Relaxed structures: P63/mmc GaS(0001) on P-3m1 MgO2H2(0001)

3 cells of GaS(0001) on 4 of MgO2H2(0001), with [01-10] along [11-20]; the film is strained by +0.7% and +0.7% in the plane and −0.1% along its normal. The learned potential PET-MAD placed the film on the substrate, for up to three pairs of terminations. DFT then relaxed up to 6 Å on each side of the interface, with the rest of the substrate held and the rest of the film rigid, and the same atoms of each slab alone.

The interface (18 Ga, 32 H, 16 Mg, 32 O and 18 S atoms), relaxed in r2SCAN+rVV10:
116
Lattice="6.2395 0 0 -3.1197 5.4035 0 0 0 53.76" pbc="T T F"
H 1.571 0.891 6.816
H 4.691 0.891 6.816
H 0.011 3.593 6.816
H 3.131 3.593 6.816
O 1.565 0.896 7.77
O 4.685 0.896 7.77
O 0.005 3.598 7.77
O 3.125 3.598 7.77
Mg -1.555 2.698 8.794
Mg 1.565 2.698 8.794
Mg -3.115 5.399 8.794
Mg 0.005 5.399 8.794
O 0.007 1.796 9.84
O 3.126 1.796 9.84
O -1.553 4.498 9.84
O 1.567 4.498 9.84
H 0.002 1.798 10.799
H 3.122 1.798 10.799
H -1.558 4.5 10.799
H 1.562 4.5 10.799
H 1.56 0.901 11.42
H 4.68 0.901 11.42
H 0 3.602 11.42
H 3.12 3.602 11.42
O 1.56 0.901 12.385
O 4.68 0.901 12.385
O 0 3.602 12.385
O 3.12 3.602 12.385
Mg 0 0 13.423
Mg 3.12 0 13.423
Mg -1.56 2.702 13.423
Mg 1.56 2.702 13.423
O 0 1.801 14.461
O 3.12 1.801 14.461
O -1.56 4.503 14.461
O 1.56 4.503 14.461
H 0 1.801 15.426
H 3.12 1.801 15.426
H -1.56 4.503 15.426
H 1.56 4.503 15.426
H 1.56 0.901 15.994
H 4.68 0.901 15.994
H 0 3.602 15.994
H 3.12 3.602 15.994
O 1.56 0.901 16.959
O 4.68 0.901 16.959
O 0 3.602 16.959
O 3.12 3.602 16.959
Mg 0 0 17.997
Mg 3.12 0 17.997
Mg -1.56 2.702 17.997
Mg 1.56 2.702 17.997
O 0 1.801 19.034
O 3.12 1.801 19.034
O -1.56 4.503 19.034
O 1.56 4.503 19.034
H 0 1.802 19.995
H 3.119 1.802 19.995
H -1.561 4.505 19.995
H 1.559 4.503 19.996
H 1.559 0.903 20.61
H 4.68 0.91 20.608
H -0.007 3.6 20.608
H 3.126 3.6 20.608
O 1.559 0.902 21.571
O 4.679 0.907 21.569
O -0.002 3.603 21.569
O 3.123 3.602 21.569
Mg 3.12 0.002 22.609
Mg 6.238 0.001 22.609
Mg -1.559 2.705 22.617
Mg 1.56 2.704 22.61
O 0.001 1.801 23.645
O 3.122 1.804 23.643
O -1.56 4.509 23.644
O 1.557 4.503 23.624
H -0.006 1.799 24.601
H 3.093 1.8 24.599
H -1.553 4.498 24.599
H 1.569 4.518 24.579
S 1.768 1.118 26.95
S -1.35 2.918 26.951
S 1.772 4.723 26.988
Ga 3.843 1.127 28.023
Ga 0.726 2.912 28.022
Ga -2.379 4.719 28.025
Ga 3.848 1.12 30.46
Ga 0.729 2.916 30.459
Ga -2.387 4.72 30.461
S 1.77 1.117 31.521
S -1.35 2.918 31.521
S 1.77 4.72 31.521
S 3.851 1.121 34.677
S 0.732 2.923 34.677
S -2.388 4.724 34.677
Ga 1.771 1.121 35.741
Ga -1.348 2.922 35.741
Ga 1.771 4.723 35.741
Ga 1.77 1.118 38.181
Ga -1.349 2.92 38.181
Ga 1.77 4.721 38.181
S 3.851 1.119 39.244
S 0.731 2.92 39.244
S -2.389 4.721 39.244
S 1.771 1.118 42.402
S -1.349 2.919 42.402
S 1.771 4.72 42.402
Ga 3.852 1.118 43.466
Ga 0.733 2.919 43.466
Ga -2.387 4.72 43.466
Ga 3.851 1.116 45.912
Ga 0.732 2.917 45.912
Ga -2.388 4.718 45.912
S 1.772 1.117 46.982
S -1.348 2.918 46.982
S 1.772 4.72 46.982

The strained slab of P63/mmc GaS(0001) alone (18 Ga and 18 S atoms), relaxed in r2SCAN+rVV10:
36
Lattice="6.2395 0 0 -3.1197 5.4035 0 0 0 33.6" pbc="T T F"
S 1.772 1.117 6.78
S -1.348 2.919 6.78
S 1.772 4.72 6.781
Ga 3.852 1.118 7.849
Ga 0.731 2.918 7.85
Ga -2.388 4.72 7.849
Ga 3.852 1.119 10.295
Ga 0.733 2.92 10.295
Ga -2.388 4.721 10.294
S 1.771 1.12 11.359
S -1.349 2.921 11.359
S 1.771 4.723 11.359
S 3.852 1.124 14.515
S 0.733 2.925 14.515
S -2.387 4.727 14.515
Ga 1.772 1.124 15.579
Ga -1.347 2.925 15.579
Ga 1.772 4.726 15.579
Ga 1.771 1.121 18.019
Ga -1.349 2.922 18.019
Ga 1.771 4.723 18.019
S 3.852 1.121 19.082
S 0.732 2.923 19.082
S -2.388 4.724 19.082
S 1.772 1.121 22.241
S -1.348 2.922 22.241
S 1.772 4.723 22.241
Ga 3.853 1.121 23.304
Ga 0.734 2.922 23.304
Ga -2.386 4.723 23.304
Ga 3.852 1.119 25.75
Ga 0.733 2.92 25.75
Ga -2.387 4.721 25.75
S 1.773 1.12 26.82
S -1.347 2.921 26.82
S 1.773 4.723 26.82
